Relaxed crystal structures

TlFe2S3 (Cmcm), relaxed in PBE:
{"group": "Cmcm", "cell": {"a": 9.184, "b": 11.068, "c": 5.261}, "sites": [["Tl", "4c", 0, 0.1541, 0.25], ["Fe", "8e", 0.3579, 0, 0], ["S", "4c", 0, 0.6144, 0.25], ["S", "8g", 0.2253, 0.889, 0.25]]}

FeS2 (Pa-3), relaxed in PBE:
{"group": "Pa-3", "cell": {"a": 5.403}, "sites": [["Fe", "4a", 0, 0, 0], ["S", "8c", 0.3827, 0.3827, 0.3827]]}

Fe3S4 (Fd-3m), relaxed in PBE:
{"group": "Fd-3m", "origin": 2, "cell": {"a": 9.468}, "sites": [["Fe", "8a", 0.125, 0.125, 0.125], ["Fe", "16d", 0.5, 0.5, 0.5], ["S", "32e", 0.2549, 0.2549, 0.2549]]}

CuFe2S6 (Pnnm), relaxed in PBE:
{"group": "Pnnm", "cell": {"a": 4.543, "b": 16.657, "c": 3.458}, "sites": [["Cu", "2a", 0, 0, 0], ["Fe", "4g", -0.0186, 0.331, 0], ["S", "4g", 0.1978, 0.1327, 0], ["S", "4g", 0.7871, 0.2072, 0], ["S", "4g", 0.1694, 0.4569, 0]]}

CuFe2S6 (Pmn21), relaxed in PBE:
{"group": "Pmn2_1", "cell": {"a": 3.427, "b": 17.129, "c": 4.497}, "sites": [["Cu", "2a", 0, 0.1008, 0], ["Fe", "2a", 0, 0.7365, 0.9911], ["Fe", "2a", 0, 0.4214, 1.0015], ["S", "2a", 0, 0.8639, 0.1608], ["S", "2a", 0, 0.9439, 0.8136], ["S", "2a", 0, 0.2287, 0.2023], ["S", "2a", 0, 0.3013, 0.7956], ["S", "2a", 0, 0.6177, 0.7952], ["S", "2a", 0, 0.5394, 0.2098]]}

FeS4 (P21/c), relaxed in PBE:
{"group": "P2_1/c", "cell": {"a": 10.382, "b": 7.066, "c": 5.923, "beta": 90.9}, "sites": [["Fe", "4e", 0.0066, 0.1109, 0.7481], ["S", "4e", 0.1007, 0.1272, 0.0946], ["S", "4e", 0.1053, 0.877, 0.5727], ["S", "4e", 0.2989, 0.0216, 0.1551], ["S", "4e", 0.3066, 0.9872, 0.4893]]}

FeS2 (R-3m), no spin, relaxed in PBE:
{"group": "R-3m", "cell": {"a": 3.487, "c": 12.85}, "sites": [["Fe", "3a", 0, 0, 0], ["S", "6c", 0, 0, 0.4135]]}

FeS3 (Im-3), relaxed in PBE:
{"group": "Im-3", "cell": {"a": 7.92}, "sites": [["Fe", "8c", 0.25, 0.25, 0.25], ["S", "24g", 0, 0.322, 0.1331]]}

Cu2Fe3S10 (P2/m), relaxed in PBE:
{"group": "P2/m", "cell": {"a": 4.483, "b": 3.416, "c": 15.893, "beta": 101.57}, "sites": [["Fe", "1a", 0, 0, 0], ["Fe", "2n", 0.6131, 0.5, 0.1738], ["Cu", "2m", 0.2446, 0, 0.3496], ["S", "2n", 0.3239, 0.5, 0.043], ["S", "2m", 0.888, 0, 0.132], ["S", "2m", 0.3503, 0, 0.2117], ["S", "2n", 0.8748, 0.5, 0.3162], ["S", "2n", 0.586, 0.5, 0.4043]]}

NiFe2S6 (Pnnm), relaxed in PBE:
{"group": "Pnnm", "cell": {"a": 4.506, "b": 16.417, "c": 3.438}, "sites": [["Ni", "2a", 0, 0, 0], ["Fe", "4g", 0.9861, 0.3324, 0], ["S", "4g", 0.1976, 0.1292, 0], ["S", "4g", 0.7848, 0.2075, 0], ["S", "4g", 0.1824, 0.4583, 0]]}
